Relaxed point defects in CaHo2Te2Se2 (P2/m)

Each is one defect in a periodic cell, named by the atoms that it adds and removes. Nearby atoms may have rearranged, and its site needn't be the most stable one. Unless it was free, the lattice is the bulk crystal's, which may come from another functional.

Se in place of one Ho atom (Ca8Ho15Se17Te16, charge -2, atomic moments summing to 0.6 μB), relaxed in r2SCAN+rVV10:
56
Lattice="-4.5744 8.3074 -6.9174 -4.5744 -8.3074 -6.9174 -14.5019 0 0.1607" pbc="T T T"
Ca -9.243 0.022 -13.769
Ca -16.342 -0.043 -13.712
Te -18.957 -0.035 -12.055
Te -11.811 0.058 -12.107
Se -8.111 -2.096 -11.969
Se -22.414 2.049 -11.915
Se -15.353 -2.135 -11.838
Se -15.324 2.043 -11.836
Ho -10.504 -1.93 -10.357
Ho -6.947 0.034 -10.402
Se -10.913 3.382 -10.423
Ho -6.901 4.051 -10.433
Ho -17.742 -2.109 -10.258
Ho -14.051 -0.003 -10.233
Ho -17.71 2.042 -10.24
Ho -13.855 3.983 -10.245
Se -20.136 -2.125 -8.68
Se -12.861 -2.132 -8.702
Se -20.119 2.057 -8.657
Te -9.247 -4.119 -8.572
Te -9.216 0.064 -8.571
Te -16.475 -4.197 -8.456
Te -16.449 4.132 -8.473
Te -16.541 -0.07 -8.426
Se -13.256 1.938 -8.394
Te -9.096 4.22 -8.316
Ca -4.56 -4.25 -6.895
Ca -11.743 -0.024 -6.87
Ca -4.645 -0.047 -6.942
Ca -11.836 4.041 -6.882
Ca -11.79 -4.169 -6.783
Ca -19.053 4.141 -6.791
Te -7.451 -3.978 -5.737
Te -7.2 0.005 -5.182
Te -7.154 4.166 -5.226
Te -14.397 -4.181 -5.138
Te -14.416 -0.052 -5.139
Te -14.429 4.116 -5.141
Se -3.57 -2.134 -5.033
Se -3.54 2.046 -5.037
Se -10.76 -2.113 -4.887
Se -10.768 2.043 -4.914
Ho -5.951 -2.159 -3.415
Ho -5.919 2.059 -3.424
Ho -9.53 4.133 -3.37
Ho -13.149 -2.118 -3.323
Ho -16.784 -0.053 -3.32
Ho -9.564 -0.049 -3.333
Ho -13.17 2.032 -3.341
Ho -16.781 4.15 -3.33
Se -8.311 -2.083 -1.77
Se -15.575 2.048 -1.76
Se -8.278 2.06 -1.789
Se -15.565 -2.113 -1.748
Te -4.651 -0.012 -1.654
Te -11.939 -0.027 -1.503

Te in place of one Ho atom (Ca8Ho15Se16Te17, charge -1), relaxed in r2SCAN+rVV10:
56
Lattice="-4.5744 8.3074 -6.9174 -4.5744 -8.3074 -6.9174 -14.5019 0 0.1607" pbc="T T T"
Ca -16.331 -0.046 -13.711
Te -11.89 0.012 -12.245
Te -18.922 -0.036 -12.067
Se -8.097 -2.076 -11.967
Se -15.323 -2.104 -11.81
Se -15.284 2.038 -11.816
Te -10.946 2.417 -10.798
Ho -10.495 -1.999 -10.368
Ho -14.098 -4.162 -10.269
Ho -21.385 0.056 -10.279
Ho -17.737 -2.1 -10.244
Ho -17.706 2.051 -10.238
Ho -13.899 3.951 -10.198
Ho -14.101 0.025 -10.122
Te -9.371 0.247 -8.778
Se -20.148 -2.089 -8.66
Se -12.839 -2.109 -8.694
Se -20.112 2.074 -8.653
Te -9.285 4.124 -8.657
Te -9.262 -4.109 -8.613
Te -16.454 4.138 -8.459
Te -16.463 -4.18 -8.441
Te -16.542 -0.062 -8.402
Se -13.355 1.966 -8.228
Ca -4.619 -0.02 -6.935
Ca -11.757 -4.173 -6.791
Ca -11.761 -0.012 -6.825
Ca -11.803 4.063 -6.821
Ca -19.049 4.151 -6.783
Ca -19.053 -8.282 -6.737
Ca -19.038 -4.225 -6.713
Te -7.337 -3.809 -5.523
Te -7.226 0.039 -5.275
Te -7.207 4.218 -5.29
Se -17.627 -6.255 -5.098
Te -14.347 -4.165 -5.145
Te -14.403 -0.041 -5.109
Te -14.417 4.132 -5.11
Se -3.52 -2.089 -5.044
Se -3.524 2.064 -5.037
Se -10.739 -2.118 -4.89
Se -10.748 2.049 -4.895
Ho -5.933 2.103 -3.478
Ho -16.775 -4.219 -3.367
Ho -5.89 -2.045 -3.431
Ho -13.123 -2.104 -3.317
Ho -9.537 -0.055 -3.343
Ho -16.75 -0.023 -3.314
Ho -13.151 2.043 -3.317
Ho -16.775 4.165 -3.314
Se -8.242 -2.127 -1.796
Se -8.26 2.053 -1.799
Se -15.558 -2.099 -1.731
Te -4.656 0.038 -1.672
Se -15.562 2.068 -1.716
Te -11.879 -0.024 -1.504

Te in place of one Ho atom (Ca8Ho15Se16Te17, charge -3), loosely relaxed in r2SCAN+rVV10:
56
Lattice="-4.5744 8.3074 -6.9174 -4.5744 -8.3074 -6.9174 -14.5019 0 0.1607" pbc="T T T"
Ca -9.164 0.024 -13.759
Te -18.812 0.29 -12.604
Te -11.827 0.019 -12.118
Se -8.137 2.106 -11.901
Se -15.35 -2.092 -11.818
Se -15.375 2.082 -11.798
Te -20.239 -0.555 -10.407
Ho -6.894 4.117 -10.358
Ho -14.111 -4.164 -10.258
Ho -17.813 -2.05 -10.262
Ho -10.502 -2.039 -10.31
Ho -10.425 2.028 -10.296
Ho -14.121 4.132 -10.265
Ho -21.367 -3.909 -10.223
Ho -14.149 0.012 -10.231
Ho -17.955 1.977 -10.244
Se -12.935 -2.094 -8.682
Se -12.905 2.086 -8.685
Te -16.497 -4.155 -8.471
Te -9.264 -4.167 -8.529
Te -9.26 -0.023 -8.525
Se -20.172 2.34 -8.507
Te -16.522 4.114 -8.501
Te -9.266 4.2 -8.513
Se -5.737 -2.384 -8.351
Te -16.529 0.001 -8.432
Ca -4.757 0.024 -7.077
Ca -11.772 -0.006 -6.851
Ca -4.605 4.202 -6.917
Ca -11.831 -4.176 -6.807
Ca -11.825 4.154 -6.819
Ca -11.547 8.267 -6.842
Ca -19.001 -4.289 -6.657
Te -7.201 -4.191 -5.178
Te -14.46 -4.116 -5.154
Te -14.397 0.012 -5.201
Te -7.237 0.011 -5.207
Te -14.44 4.174 -5.19
Te -7.249 4.155 -5.205
Se -3.767 6.141 -5.117
Se -3.539 -2.042 -5.047
Se -3.529 2.116 -5.047
Se -10.79 -2.085 -4.913
Se -10.792 2.073 -4.912
Ho -5.909 -2.082 -3.474
Ho -5.891 2.109 -3.475
Ho -16.764 0.043 -3.394
Ho -13.206 -2.093 -3.337
Ho -9.549 -0.006 -3.332
Ho -13.213 2.102 -3.346
Se -8.27 -2.071 -1.807
Se -15.577 -1.997 -1.766
Se -15.576 2.079 -1.775
Se -8.257 2.06 -1.809
Te -4.585 0.016 -1.702
Te -11.97 0.001 -1.571

Ca in place of one Se atom (Ca9Ho16Se15Te16, charge +2), relaxed in r2SCAN+rVV10:
56
Lattice="-4.5744 8.3074 -6.9174 -4.5744 -8.3074 -6.9174 -14.5019 0 0.1607" pbc="T T T"
Ca -9.294 -0.017 -13.802
Ca -16.329 -0.036 -13.706
Te -11.818 0.005 -12.099
Te -18.997 -0.068 -11.994
Se -8.15 -2.061 -11.931
Se -15.388 -2.084 -11.81
Se -15.395 2.075 -11.802
Ho -14.12 -4.127 -10.296
Ho -10.531 -2.074 -10.304
Ho -6.948 -0.019 -10.316
Ho -10.553 2.072 -10.302
Ho -6.951 4.175 -10.315
Ho -17.785 -2.077 -10.223
Ho -14.153 -0.002 -10.229
Ho -17.741 2.072 -10.153
Ho -14.147 4.151 -10.229
Se -12.913 -2.092 -8.674
Se -20.184 2.076 -8.657
Se -12.89 2.075 -8.691
Se -20.186 -2.064 -8.641
Te -9.243 -4.156 -8.508
Te -9.259 0.016 -8.508
Te -9.265 4.131 -8.509
Te -16.583 -4.083 -8.446
Te -16.523 -0.022 -8.392
Te -16.522 4.168 -8.398
Ca -4.714 -4.134 -6.884
Ca -4.64 0.009 -6.892
Ca -4.634 4.147 -6.891
Ca -15.435 -6.233 -6.805
Ca -11.759 -4.118 -6.787
Ca -11.843 0.002 -6.796
Ca -11.848 4.148 -6.799
Te -7.238 -4.169 -5.183
Te -7.23 0.011 -5.189
Te -7.224 4.135 -5.186
Te -14.423 -4.084 -5.07
Te -14.462 -0.022 -5.136
Te -14.465 4.169 -5.137
Se -3.576 -2.093 -5.012
Se -3.583 2.077 -5.009
Se -10.808 -2.069 -4.881
Se -10.814 2.075 -4.877
Ho -2.338 0.006 -3.467
Ho -2.341 4.151 -3.468
Ho -5.958 -2.083 -3.388
Ho -9.546 -0.029 -3.375
Ho -13.258 2.076 -3.374
Ho -5.935 2.072 -3.379
Ho -13.211 -2.084 -3.306
Se -8.339 -2.067 -1.755
Se -15.609 -2.095 -1.722
Se -15.597 2.076 -1.719
Se -8.413 2.077 -1.682
Te -4.663 -0.004 -1.593
Te -12.015 -0.078 -1.531

Ca in place of one Se atom (Ca9Ho16Se15Te16, charge +3, atomic moments summing to 0.3 μB), relaxed in r2SCAN+rVV10:
56
Lattice="-4.5744 8.3074 -6.9174 -4.5744 -8.3074 -6.9174 -14.5019 0 0.1607" pbc="T T T"
Ca -16.31 -0.037 -13.713
Te -11.811 0.034 -12.084
Te -19.025 -0.07 -11.989
Se -8.148 -2.044 -11.931
Se -15.383 -2.079 -11.806
Se -15.405 2.076 -11.796
Ho -14.111 -4.124 -10.305
Ho -10.532 -2.065 -10.299
Ho -6.913 -0.099 -10.256
Ho -6.912 4.246 -10.254
Ho -17.771 -2.086 -10.238
Ho -14.168 -0.008 -10.22
Ho -17.754 2.077 -10.158
Ho -10.67 2.072 -10.209
Ho -14.17 4.162 -10.22
Se -12.915 -2.095 -8.674
Se -20.212 2.073 -8.675
Se -20.179 -2.077 -8.635
Se -12.953 2.077 -8.639
Te -9.232 -4.155 -8.52
Te -9.256 0.038 -8.511
Te -9.263 4.116 -8.516
Te -16.595 -4.088 -8.437
Te -16.536 -0.022 -8.398
Te -16.533 4.172 -8.395
Ca -15.275 -6.234 -6.916
Ca -4.762 -4.093 -6.924
Ca -4.633 0.01 -6.884
Ca -4.633 4.137 -6.885
Ca -4.764 8.239 -6.921
Ca -11.738 -4.115 -6.792
Ca -11.849 -0.007 -6.785
Ca -11.852 4.161 -6.783
Te -7.232 -4.188 -5.162
Te -7.222 0.005 -5.195
Te -7.218 4.144 -5.188
Te -14.452 -4.091 -5.073
Te -14.466 -0.019 -5.141
Te -14.468 4.17 -5.141
Se -3.574 -2.118 -5.013
Se -3.573 2.076 -5.024
Se -10.805 -2.071 -4.883
Se -10.812 2.075 -4.872
Ho -2.342 0.014 -3.483
Ho -2.341 4.134 -3.482
Ho -5.959 -2.081 -3.383
Ho -9.533 -0.03 -3.386
Ho -13.257 2.077 -3.376
Ho -5.916 2.07 -3.397
Ho -13.198 -2.078 -3.322
Se -8.341 -2.063 -1.755
Se -15.604 -2.08 -1.716
Se -15.597 2.073 -1.715
Se -8.363 2.078 -1.714
Te -4.65 -0.003 -1.6
Te -12.025 -0.071 -1.518

Ca in place of one Te atom (Ca9Ho16Se16Te15, charge +2), loosely relaxed in r2SCAN+rVV10:
56
Lattice="-4.5744 8.3074 -6.9174 -4.5744 -8.3074 -6.9174 -14.5019 0 0.1607" pbc="T T T"
Te -11.765 -0.064 -12.211
Te -19.083 -0.015 -12.048
Se -15.389 -2.122 -11.922
Se -8.109 -2.099 -11.915
Se -15.397 2.037 -11.913
Se -8.1 2.05 -11.934
Ho -6.869 -4.178 -10.351
Ho -14.134 -0.033 -10.377
Ho -6.916 -0.05 -10.386
Ho -10.512 1.965 -10.408
Ho -17.762 -2.107 -10.281
Ho -10.456 -2.009 -10.309
Ho -17.737 2.034 -10.275
Se -12.874 -2.111 -8.796
Se -12.877 2.023 -8.791
Se -20.154 -2.083 -8.632
Se -20.232 2.029 -8.57
Te -9.319 4.173 -8.6
Te -16.474 -4.206 -8.506
Te -9.255 -4.098 -8.523
Te -16.457 -0.038 -8.491
Te -16.466 4.116 -8.488
Ca -8.312 1.868 -7.068
Ca -11.883 -4.197 -6.878
Ca -11.91 -0.069 -6.917
Ca -11.966 4.14 -6.882
Ca -19.056 -4.187 -6.775
Ca -18.968 -0.06 -6.767
Ca -18.993 4.145 -6.763
Ca -19.06 8.282 -6.768
Te -7.162 -4.227 -5.255
Te -7.148 -0.135 -5.255
Te -14.454 -4.206 -5.16
Te -14.452 -0.039 -5.179
Te -14.479 4.12 -5.155
Te -7.137 4.173 -5.24
Se -10.721 2.023 -5.098
Se -10.802 -2.108 -5.01
Se -3.529 -2.117 -5.015
Se -3.534 2.047 -5.009
Ho -9.559 -4.198 -3.453
Ho -5.935 -2.123 -3.451
Ho -13.181 -2.112 -3.366
Ho -9.599 -0.063 -3.394
Ho -2.286 -0.033 -3.444
Ho -13.207 2.036 -3.377
Ho -5.887 2.061 -3.385
Ho -9.578 4.142 -3.414
Ho -16.769 -4.167 -3.345
Se -8.334 -2.111 -1.878
Se -8.331 2.04 -1.888
Se -15.557 -2.123 -1.727
Se -15.544 2.044 -1.74
Te -11.904 -0.022 -1.57
Te -4.697 -0.044 -1.628
Ca -7.333 -0.033 0.047

Ca in place of one Te atom (Ca9Ho16Se16Te15, charge +4), relaxed in r2SCAN+rVV10:
56
Lattice="-4.5744 8.3074 -6.9174 -4.5744 -8.3074 -6.9174 -14.5019 0 0.1607" pbc="T T T"
Te -11.737 -0.067 -12.179
Te -18.945 -0.029 -12.144
Se -15.353 -2.144 -11.916
Se -8.128 -2.065 -11.876
Se -8.149 1.982 -11.852
Se -15.369 2.05 -11.906
Ho -10.684 2.211 -10.64
Ho -10.566 -2.198 -10.462
Ho -21.144 -0.072 -10.406
Ho -14.147 -0.04 -10.364
Ho -17.708 -2.137 -10.277
Ho -17.683 2.048 -10.274
Se -12.844 -2.099 -8.802
Se -12.817 2.012 -8.821
Se -20.137 -2.061 -8.662
Se -20.262 1.977 -8.575
Te -9.36 4.08 -8.64
Te -16.454 -4.218 -8.472
Te -9.271 -4.052 -8.539
Te -16.443 -0.042 -8.483
Te -16.444 4.111 -8.464
Ca -11.892 -4.202 -6.868
Ca -8.255 1.968 -6.938
Ca -11.977 4.146 -6.873
Ca -19.035 -4.167 -6.791
Ca -18.949 -0.066 -6.757
Ca -12.133 -0.076 -6.798
Ca -18.956 4.124 -6.769
Ca -19.055 8.27 -6.784
Te -7.245 -4.056 -5.375
Te -7.149 -0.135 -5.256
Te -7.152 4.143 -5.274
Te -14.461 -4.223 -5.147
Te -14.531 -0.045 -5.115
Se -10.72 2.004 -5.115
Te -14.473 4.115 -5.148
Se -10.83 -2.081 -5.013
Se -3.535 -2.128 -4.99
Se -3.542 2.045 -4.989
Ho -9.601 -4.149 -3.448
Ho -5.925 -2.085 -3.425
Ho -9.608 -0.062 -3.37
Ho -2.306 -0.04 -3.403
Ho -5.877 2.039 -3.358
Ho -9.603 4.114 -3.381
Ho -2.281 4.12 -3.432
Ho -16.759 -4.176 -3.334
Ho -13.205 -2.126 -3.335
Ho -13.233 2.039 -3.344
Se -8.326 -2.105 -1.871
Se -8.323 2.034 -1.881
Se -15.572 -2.152 -1.697
Se -15.556 2.054 -1.707
Te -4.663 -0.054 -1.582
Te -11.914 -0.024 -1.562
Ca -7.245 -0.039 0.03

Ca in place of one Te atom (Ca9Ho16Se16Te15, charge +3, atomic moments summing to 0.4 μB), loosely relaxed in r2SCAN+rVV10:
56
Lattice="-4.5744 8.3074 -6.9174 -4.5744 -8.3074 -6.9174 -14.5019 0 0.1607" pbc="T T T"
Te -11.752 -0.063 -12.199
Te -19.024 -0.022 -12.088
Se -15.376 -2.13 -11.918
Se -8.116 -2.082 -11.897
Se -15.388 2.041 -11.91
Se -8.116 2.023 -11.899
Ho -10.584 2.073 -10.496
Ho -10.513 -2.101 -10.383
Ho -14.141 -0.037 -10.374
Ho -6.864 -4.183 -10.346
Ho -17.742 -2.123 -10.279
Ho -21.282 -0.058 -10.309
Ho -17.715 2.046 -10.276
Se -12.866 -2.106 -8.8
Se -12.858 2.019 -8.801
Se -20.148 -2.073 -8.644
Se -20.244 2.009 -8.571
Te -9.332 4.142 -8.607
Te -16.465 -4.21 -8.494
Te -9.263 -4.081 -8.526
Te -16.454 -0.037 -8.495
Te -16.455 4.113 -8.482
Ca -8.281 1.922 -7.003
Ca -11.89 -4.201 -6.874
Ca -12.019 -0.074 -6.857
Ca -11.975 4.145 -6.877
Ca -19.043 -4.182 -6.779
Ca -18.957 -0.063 -6.76
Ca -18.971 4.137 -6.765
Ca -19.055 8.277 -6.775
Te -7.193 -4.169 -5.302
Te -7.15 -0.139 -5.259
Te -7.139 4.163 -5.252
Te -14.46 -4.211 -5.156
Te -14.49 -0.038 -5.152
Te -14.481 4.118 -5.152
Se -10.72 2.016 -5.11
Se -10.812 -2.097 -5.014
Se -3.53 -2.122 -5.004
Se -3.536 2.046 -4.998
Ho -9.576 -4.18 -3.454
Ho -13.19 -2.118 -3.357
Ho -5.931 -2.109 -3.442
Ho -9.604 -0.064 -3.386
Ho -2.296 -0.036 -3.425
Ho -13.217 2.04 -3.366
Ho -5.881 2.05 -3.372
Ho -9.59 4.128 -3.401
Ho -16.763 -4.168 -3.337
Se -8.332 -2.109 -1.879
Se -8.328 2.037 -1.889
Se -15.56 -2.133 -1.716
Se -15.547 2.047 -1.727
Te -4.684 -0.053 -1.605
Te -11.911 -0.022 -1.571
Ca -7.297 -0.036 0.036

Ho in place of one Se atom (Ca8Ho17Se15Te16, charge +3), relaxed in r2SCAN+rVV10:
56
Lattice="-4.5744 8.3074 -6.9174 -4.5744 -8.3074 -6.9174 -14.5019 0 0.1607" pbc="T T T"
Ca -9.336 -0.017 -13.808
Ca -16.275 -0.048 -13.692
Te -11.832 0.011 -12.081
Se -8.158 -2.055 -11.95
Te -18.986 -0.059 -12.022
Se -15.385 -2.085 -11.784
Se -15.389 2.073 -11.779
Ho -14.108 -4.113 -10.293
Ho -10.529 -2.068 -10.299
Ho -6.957 -0.023 -10.333
Ho -10.601 2.069 -10.263
Ho -6.96 4.177 -10.335
Ho -17.787 -2.079 -10.222
Ho -14.152 -0.006 -10.198
Ho -14.15 4.155 -10.199
Ho -17.728 2.075 -10.137
Se -20.188 -2.06 -8.668
Se -12.904 -2.099 -8.651
Se -20.192 2.075 -8.687
Se -12.904 2.076 -8.652
Se -13.045 -6.23 -8.525
Te -9.228 -4.161 -8.519
Te -9.242 0.025 -8.512
Te -9.251 4.124 -8.519
Te -16.589 -4.095 -8.419
Te -16.542 -0.035 -8.382
Te -16.537 4.181 -8.385
Ca -4.758 -4.129 -6.892
Ca -4.67 0.013 -6.903
Ca -4.661 4.149 -6.904
Ho -15.375 -6.236 -6.845
Ca -11.705 -4.109 -6.773
Ca -11.816 0 -6.783
Ca -11.82 4.149 -6.784
Te -7.25 -4.176 -5.163
Te -7.241 0.024 -5.173
Te -7.229 4.128 -5.171
Te -14.414 -4.099 -5.105
Te -14.449 -0.032 -5.146
Te -14.449 4.181 -5.146
Se -3.585 -2.1 -5.031
Se -3.588 2.079 -5.03
Se -10.804 -2.067 -4.858
Se -10.805 2.074 -4.847
Ho -2.341 0.003 -3.492
Ho -2.341 4.152 -3.495
Ho -5.957 -2.081 -3.385
Ho -9.536 -0.046 -3.371
Ho -13.272 2.075 -3.39
Ho -5.902 2.07 -3.393
Ho -13.215 -2.086 -3.308
Se -15.614 -2.098 -1.749
Se -8.331 -2.063 -1.733
Se -15.601 2.076 -1.737
Te -4.65 0.001 -1.599
Te -12.021 -0.062 -1.499

Ho in place of one Se atom (Ca8Ho17Se15Te16, charge +5), relaxed in r2SCAN+rVV10:
56
Lattice="-4.5744 8.3074 -6.9174 -4.5744 -8.3074 -6.9174 -14.5019 0 0.1607" pbc="T T T"
Ca -16.229 -0.059 -13.697
Se -8.155 -2.003 -11.954
Te -19.059 -0.041 -12.02
Te -11.824 0.064 -12.045
Se -15.376 -2.081 -11.779
Se -15.406 2.076 -11.775
Ho -14.085 -4.098 -10.321
Ho -10.536 -2.07 -10.297
Ho -17.754 -2.088 -10.242
Ho -6.892 -0.185 -10.194
Ho -14.19 -0.011 -10.174
Ho -14.194 4.166 -10.168
Ho -6.893 4.333 -10.197
Ho -17.745 2.072 -10.148
Ho -10.821 2.082 -10.092
Se -12.905 -2.102 -8.651
Se -20.249 2.075 -8.733
Se -20.156 -2.101 -8.645
Te -9.196 -4.154 -8.536
Te -9.255 0.063 -8.532
Se -13.049 2.076 -8.538
Te -9.25 4.099 -8.53
Te -16.609 -4.129 -8.379
Te -16.563 -0.038 -8.385
Te -16.574 4.186 -8.383
Ho -15.102 -6.241 -7.035
Ca -4.88 -4.054 -6.951
Ca -4.868 8.201 -6.955
Ca -4.645 0.013 -6.892
Ca -4.656 4.136 -6.89
Ca -11.655 -4.101 -6.781
Ca -11.834 -0.011 -6.762
Ca -11.828 4.163 -6.76
Te -7.218 0.005 -5.202
Te -7.225 4.146 -5.196
Te -7.26 -4.211 -5.125
Te -14.485 -4.123 -5.107
Te -14.456 -0.036 -5.149
Se -3.557 2.075 -5.072
Te -14.448 4.187 -5.146
Se -3.578 -2.155 -5.038
Se -10.805 -2.077 -4.865
Se -10.791 2.075 -4.846
Ho -2.34 0.025 -3.524
Ho -2.34 4.125 -3.527
Ho -5.961 -2.085 -3.381
Ho -9.509 -0.06 -3.414
Ho -13.257 2.071 -3.399
Ho -5.863 2.076 -3.435
Ho -13.184 -2.071 -3.333
Se -15.586 -2.057 -1.73
Se -8.331 -2.051 -1.734
Se -15.593 2.075 -1.734
Se -8.331 2.074 -1.699
Te -4.624 0 -1.62
Te -12.031 -0.04 -1.465

Ho in place of one Se atom (Ca8Ho17Se15Te16, charge +4, atomic moments summing to 0.4 μB), relaxed in r2SCAN+rVV10:
56
Lattice="-4.5744 8.3074 -6.9174 -4.5744 -8.3074 -6.9174 -14.5019 0 0.1607" pbc="T T T"
Ca -16.25 -0.052 -13.693
Te -11.829 0.035 -12.067
Se -8.157 -2.035 -11.951
Te -19.016 -0.049 -12.02
Se -15.385 -2.081 -11.777
Se -15.397 2.076 -11.772
Ho -14.1 -4.102 -10.309
Ho -10.532 -2.065 -10.296
Ho -6.931 -0.096 -10.271
Ho -6.934 4.243 -10.272
Ho -17.775 -2.084 -10.23
Ho -14.165 -0.007 -10.186
Ho -10.698 2.074 -10.186
Ho -14.166 4.161 -10.183
Ho -17.738 2.074 -10.14
Se -20.184 -2.073 -8.658
Se -12.905 -2.101 -8.653
Se -20.218 2.074 -8.705
Se -12.963 2.077 -8.602
Te -9.216 -4.16 -8.53
Te -9.247 0.041 -8.514
Te -9.253 4.113 -8.519
Te -16.597 -4.11 -8.398
Te -16.549 -0.035 -8.385
Te -16.551 4.183 -8.383
Ho -15.225 -6.237 -6.95
Ca -4.815 -4.093 -6.925
Ca -4.658 0.011 -6.897
Ca -4.659 4.139 -6.898
Ca -4.814 8.24 -6.927
Ca -11.679 -4.102 -6.773
Ca -11.824 -0.006 -6.773
Ca -11.826 4.158 -6.772
Te -7.232 0.016 -5.186
Te -7.226 4.138 -5.178
Te -7.254 -4.189 -5.147
Te -14.445 -4.113 -5.105
Te -14.452 -0.032 -5.148
Te -14.452 4.182 -5.147
Se -3.584 -2.124 -5.033
Se -3.574 2.076 -5.048
Se -10.808 -2.072 -4.855
Se -10.8 2.076 -4.845
Ho -2.342 0.011 -3.509
Ho -2.342 4.138 -3.509
Ho -5.961 -2.084 -3.382
Ho -9.523 -0.053 -3.394
Ho -13.266 2.075 -3.394
Ho -5.883 2.072 -3.414
Ho -13.203 -2.079 -3.317
Se -15.611 -2.085 -1.741
Se -8.332 -2.054 -1.734
Se -15.598 2.074 -1.737
Se -8.404 2.077 -1.651
Te -4.637 0.003 -1.611
Te -12.024 -0.051 -1.484

Ho in place of one Te atom (Ca8Ho17Se16Te15, charge +1), relaxed in r2SCAN+rVV10:
56
Lattice="-4.5744 8.3074 -6.9174 -4.5744 -8.3074 -6.9174 -14.5019 0 0.1607" pbc="T T T"
Te -11.739 0.02 -12.17
Te -19.096 -0.002 -12.003
Se -8.116 -2.058 -11.89
Se -15.402 -2.049 -11.897
Se -15.386 2.11 -11.895
Se -8.11 2.077 -11.923
Ho -17.719 -2.054 -10.269
Ho -10.495 -2.006 -10.321
Ho -14.114 0.024 -10.347
Ho -6.947 0.043 -10.339
Ho -10.47 2.023 -10.318
Ho -17.762 2.091 -10.265
Ho -6.879 4.164 -10.34
Se -12.882 -2.035 -8.756
Se -12.847 2.096 -8.772
Se -5.819 -2.056 -8.645
Se -20.149 2.081 -8.614
Te -9.282 -4.24 -8.545
Te -16.468 -4.128 -8.475
Te -16.462 0.011 -8.475
Te -9.247 4.092 -8.512
Te -16.476 4.189 -8.476
Ho -8.279 -1.989 -6.98
Ca -11.953 -4.157 -6.871
Ca -11.838 0.056 -6.916
Ca -11.86 4.188 -6.857
Ca -19.065 -8.304 -6.755
Ca -18.971 0.047 -6.756
Ca -19.07 4.184 -6.752
Ca -18.977 -4.173 -6.748
Te -7.175 0.142 -5.309
Te -7.14 -4.193 -5.232
Te -14.419 0.011 -5.171
Te -7.154 4.218 -5.218
Te -14.461 -4.128 -5.145
Se -10.618 -2.042 -5.146
Te -14.454 4.193 -5.143
Se -3.542 -2.059 -5.009
Se -10.792 2.102 -4.988
Se -3.54 2.1 -5.018
Ho -9.58 -4.155 -3.378
Ho -13.201 -2.052 -3.353
Ho -5.884 -2.057 -3.389
Ho -2.286 0.019 -3.45
Ho -9.583 0.058 -3.366
Ho -13.172 2.092 -3.358
Ho -5.931 2.095 -3.437
Ho -9.536 4.185 -3.432
Ho -16.771 4.144 -3.334
Se -8.313 -2.055 -1.877
Se -8.308 2.088 -1.852
Se -15.527 -2.063 -1.736
Se -15.551 2.098 -1.718
Te -11.892 -0.001 -1.557
Te -4.673 0.02 -1.602
Ca -7.315 0.017 0.066

Ho in place of one Te atom (Ca8Ho17Se16Te15, charge +3), loosely relaxed in r2SCAN+rVV10:
56
Lattice="-4.5744 8.3074 -6.9174 -4.5744 -8.3074 -6.9174 -14.5019 0 0.1607" pbc="T T T"
Te -11.748 -0.071 -12.203
Te -19.1 -0.007 -12.028
Se -15.395 -2.125 -11.935
Se -8.115 -2.091 -11.891
Se -15.404 2.031 -11.924
Se -8.101 2.044 -11.907
Ho -6.915 -0.054 -10.358
Ho -14.14 -0.036 -10.388
Ho -10.524 1.975 -10.405
Ho -6.869 -4.18 -10.337
Ho -17.766 -2.108 -10.281
Ho -10.464 -2.024 -10.31
Ho -17.715 2.035 -10.284
Se -12.874 -2.115 -8.809
Se -12.883 2.019 -8.8
Se -20.15 -2.09 -8.62
Se -5.811 2.035 -8.649
Te -9.327 4.178 -8.577
Te -16.469 -4.216 -8.511
Te -9.268 -4.103 -8.522
Te -16.455 -0.037 -8.495
Te -16.455 4.114 -8.497
Ho -8.272 1.968 -7.005
Ca -11.902 -4.205 -6.882
Ca -11.901 -0.075 -6.931
Ca -12.005 4.147 -6.89
Ca -19.043 -4.196 -6.77
Ca -18.939 -0.068 -6.766
Ca -18.945 4.159 -6.762
Ca -19.04 8.285 -6.763
Te -7.155 -4.226 -5.26
Te -7.174 -0.143 -5.322
Te -7.129 4.165 -5.262
Te -14.467 -4.215 -5.152
Te -14.442 -0.034 -5.187
Se -10.63 2.027 -5.185
Te -14.49 4.12 -5.152
Se -10.803 -2.113 -5.024
Se -3.531 -2.122 -5.008
Se -3.535 2.045 -5.006
Ho -9.561 -4.202 -3.471
Ho -5.94 -2.12 -3.466
Ho -13.18 -2.112 -3.373
Ho -9.611 -0.073 -3.4
Ho -2.278 -0.038 -3.444
Ho -13.227 2.035 -3.373
Ho -5.872 2.049 -3.374
Ho -9.596 4.152 -3.408
Ho -16.765 -4.158 -3.345
Se -8.333 -2.108 -1.901
Se -8.333 2.036 -1.918
Se -15.552 -2.124 -1.721
Se -15.537 2.039 -1.737
Te -4.703 -0.058 -1.632
Te -11.895 -0.015 -1.582
Ca -7.357 -0.033 0.04
